Relaxed structures from a DFT study of CH3C(CH3)OH adsorbed on Ru(0001)

They can include metastable forms and reference structures, such as a clean host or a free molecule. Learned potentials proposed many of the starting structures, and made any amorphous part.

A slab (C3H7ORu64), relaxed in rev-vdW-DF2 with the first 32 atoms held:
75
Lattice="10.8425 0 0 -5.4212 9.3898 0 0 0 22.5" pbc="T T F"
Ru 0 1.565 6
Ru 2.711 1.565 6
Ru 5.421 1.565 6
Ru 8.132 1.565 6
Ru -1.355 3.912 6
Ru 1.355 3.912 6
Ru 4.066 3.912 6
Ru 6.777 3.912 6
Ru -2.711 6.26 6
Ru 0 6.26 6
Ru 2.711 6.26 6
Ru 5.421 6.26 6
Ru -4.066 8.607 6
Ru -1.355 8.607 6
Ru 1.355 8.607 6
Ru 4.066 8.607 6
Ru 1.355 0.783 8.138
Ru 4.066 0.783 8.138
Ru 6.777 0.783 8.138
Ru 9.487 0.783 8.138
Ru 0 3.13 8.138
Ru 2.711 3.13 8.138
Ru 5.421 3.13 8.138
Ru 8.132 3.13 8.138
Ru -1.355 5.477 8.138
Ru 1.355 5.477 8.138
Ru 4.066 5.477 8.138
Ru 6.777 5.477 8.138
Ru -2.711 7.825 8.138
Ru 0 7.825 8.138
Ru 2.711 7.825 8.138
Ru 5.421 7.825 8.138
Ru 0.003 1.562 10.279
Ru 2.728 1.554 10.263
Ru 5.422 1.556 10.255
Ru 8.14 1.561 10.272
Ru -1.343 3.904 10.271
Ru 1.362 3.915 10.279
Ru 4.07 3.911 10.268
Ru 6.788 3.912 10.268
Ru -2.705 6.257 10.27
Ru 0.009 6.255 10.274
Ru 2.715 6.256 10.265
Ru 5.424 6.257 10.271
Ru -4.058 8.599 10.267
Ru -1.345 8.607 10.255
Ru 1.36 8.604 10.267
Ru 4.072 8.604 10.265
Ru 1.33 0.763 12.334
Ru 6.785 0.778 12.326
Ru 9.469 0.779 12.333
Ru -0.02 3.139 12.329
Ru 8.142 3.129 12.333
Ru 5.464 3.154 12.308
Ru -1.352 5.474 12.331
Ru 1.347 5.503 12.334
Ru 4.078 5.494 12.33
Ru 6.778 5.478 12.333
Ru -2.702 7.796 12.319
Ru 0.007 7.823 12.33
Ru 2.713 7.825 12.338
Ru 5.41 7.811 12.327
Ru 4.047 0.81 12.411
Ru 2.724 3.131 12.356
H 1.426 0.695 14.423
C 3.575 1.277 14.473
O 3.103 2.701 14.495
H 3.876 3.282 14.672
C 2.377 0.511 15.001
H -2.857 8.818 15.012
H 5.609 1.772 15.095
H 5.108 0.108 15.44
C 4.758 1.15 15.417
H 2.116 0.849 16.024
H 4.466 1.445 16.444

A slab (C3H7ORu64), relaxed in rev-vdW-DF2 with the first 32 atoms held:
75
Lattice="10.8425 0 0 -5.4212 9.3898 0 0 0 22.5" pbc="T T F"
Ru 0 1.565 6
Ru 2.711 1.565 6
Ru 5.421 1.565 6
Ru 8.132 1.565 6
Ru -1.355 3.912 6
Ru 1.355 3.912 6
Ru 4.066 3.912 6
Ru 6.777 3.912 6
Ru -2.711 6.26 6
Ru 0 6.26 6
Ru 2.711 6.26 6
Ru 5.421 6.26 6
Ru -4.066 8.607 6
Ru -1.355 8.607 6
Ru 1.355 8.607 6
Ru 4.066 8.607 6
Ru 1.355 0.783 8.138
Ru 4.066 0.783 8.138
Ru 6.777 0.783 8.138
Ru 9.487 0.783 8.138
Ru 0 3.13 8.138
Ru 2.711 3.13 8.138
Ru 5.421 3.13 8.138
Ru 8.132 3.13 8.138
Ru -1.355 5.477 8.138
Ru 1.355 5.477 8.138
Ru 4.066 5.477 8.138
Ru 6.777 5.477 8.138
Ru -2.711 7.825 8.138
Ru 0 7.825 8.138
Ru 2.711 7.825 8.138
Ru 5.421 7.825 8.138
Ru 0.009 1.563 10.268
Ru 2.718 1.567 10.279
Ru 5.422 1.556 10.269
Ru 8.134 1.567 10.27
Ru -1.346 3.909 10.271
Ru 1.365 3.909 10.264
Ru 4.072 3.909 10.274
Ru 6.786 3.908 10.271
Ru -2.705 6.253 10.267
Ru 0.008 6.257 10.267
Ru 2.72 6.256 10.264
Ru 5.422 6.26 10.256
Ru -4.069 8.598 10.263
Ru -1.346 8.604 10.279
Ru 1.361 8.603 10.273
Ru 4.08 8.595 10.255
Ru 4.094 0.794 12.329
Ru 6.773 0.779 12.332
Ru 9.453 0.802 12.307
Ru -0.005 3.147 12.329
Ru 5.424 3.127 12.331
Ru 8.139 3.133 12.336
Ru 2.726 3.155 12.334
Ru 6.772 5.448 12.317
Ru -1.339 5.463 12.327
Ru 1.356 5.477 12.338
Ru 4.067 5.475 12.332
Ru -2.68 7.807 12.333
Ru 0.024 7.822 12.334
Ru 2.708 7.82 12.326
Ru 1.35 0.785 12.356
Ru 5.45 7.854 12.413
H -2.779 7.735 14.431
O 0.977 0.358 14.497
C 5.919 8.326 14.477
H 0.21 0.944 14.679
H 6.921 6.475 15.023
C -3.73 7.557 15.009
H 3.886 8.833 15.091
H 4.379 7.17 15.448
C 4.734 8.21 15.418
H -3.47 7.896 16.032
H 5.025 8.51 16.445

A slab (C3H7ORu64), relaxed in rev-vdW-DF2 with the first 32 atoms held:
75
Lattice="10.8425 0 0 -5.4212 9.3898 0 0 0 22.5" pbc="T T F"
Ru 0 1.565 6
Ru 2.711 1.565 6
Ru 5.421 1.565 6
Ru 8.132 1.565 6
Ru -1.355 3.912 6
Ru 1.355 3.912 6
Ru 4.066 3.912 6
Ru 6.777 3.912 6
Ru -2.711 6.26 6
Ru 0 6.26 6
Ru 2.711 6.26 6
Ru 5.421 6.26 6
Ru -4.066 8.607 6
Ru -1.355 8.607 6
Ru 1.355 8.607 6
Ru 4.066 8.607 6
Ru 1.355 0.783 8.138
Ru 4.066 0.783 8.138
Ru 6.777 0.783 8.138
Ru 9.487 0.783 8.138
Ru 0 3.13 8.138
Ru 2.711 3.13 8.138
Ru 5.421 3.13 8.138
Ru 8.132 3.13 8.138
Ru -1.355 5.477 8.138
Ru 1.355 5.477 8.138
Ru 4.066 5.477 8.138
Ru 6.777 5.477 8.138
Ru -2.711 7.825 8.138
Ru 0 7.825 8.138
Ru 2.711 7.825 8.138
Ru 5.421 7.825 8.138
Ru 0.008 1.557 10.269
Ru 2.718 1.558 10.266
Ru 5.425 1.563 10.268
Ru 8.141 1.565 10.274
Ru -1.35 3.912 10.269
Ru 1.364 3.907 10.268
Ru 4.077 3.908 10.264
Ru 6.792 3.902 10.278
Ru -2.7 6.254 10.273
Ru 0.002 6.254 10.27
Ru 2.72 6.258 10.262
Ru 5.426 6.266 10.264
Ru -4.073 8.604 10.265
Ru -1.336 8.604 10.277
Ru 1.36 8.6 10.272
Ru 4.077 8.605 10.252
Ru 1.353 0.808 12.325
Ru 4.083 0.797 12.327
Ru 6.777 0.782 12.33
Ru 9.493 0.783 12.329
Ru 0.004 3.131 12.335
Ru 2.72 3.127 12.333
Ru 5.416 3.112 12.326
Ru 8.154 3.104 12.335
Ru -1.325 5.464 12.331
Ru 1.354 5.473 12.333
Ru 4.031 5.455 12.312
Ru -2.678 7.847 12.329
Ru 0.029 7.818 12.335
Ru 2.711 7.822 12.322
Ru 6.768 5.473 12.351
Ru 5.457 7.8 12.419
H -2.732 7.874 14.425
O 6.418 5.881 14.497
C 5.958 7.309 14.476
H 5.639 5.308 14.669
C -3.678 8.058 15.009
H -3.856 9.142 15.036
H 3.915 6.838 15.088
C 4.775 7.443 15.419
H 4.442 8.49 15.456
H -3.415 7.702 16.026
H 5.062 7.13 16.442
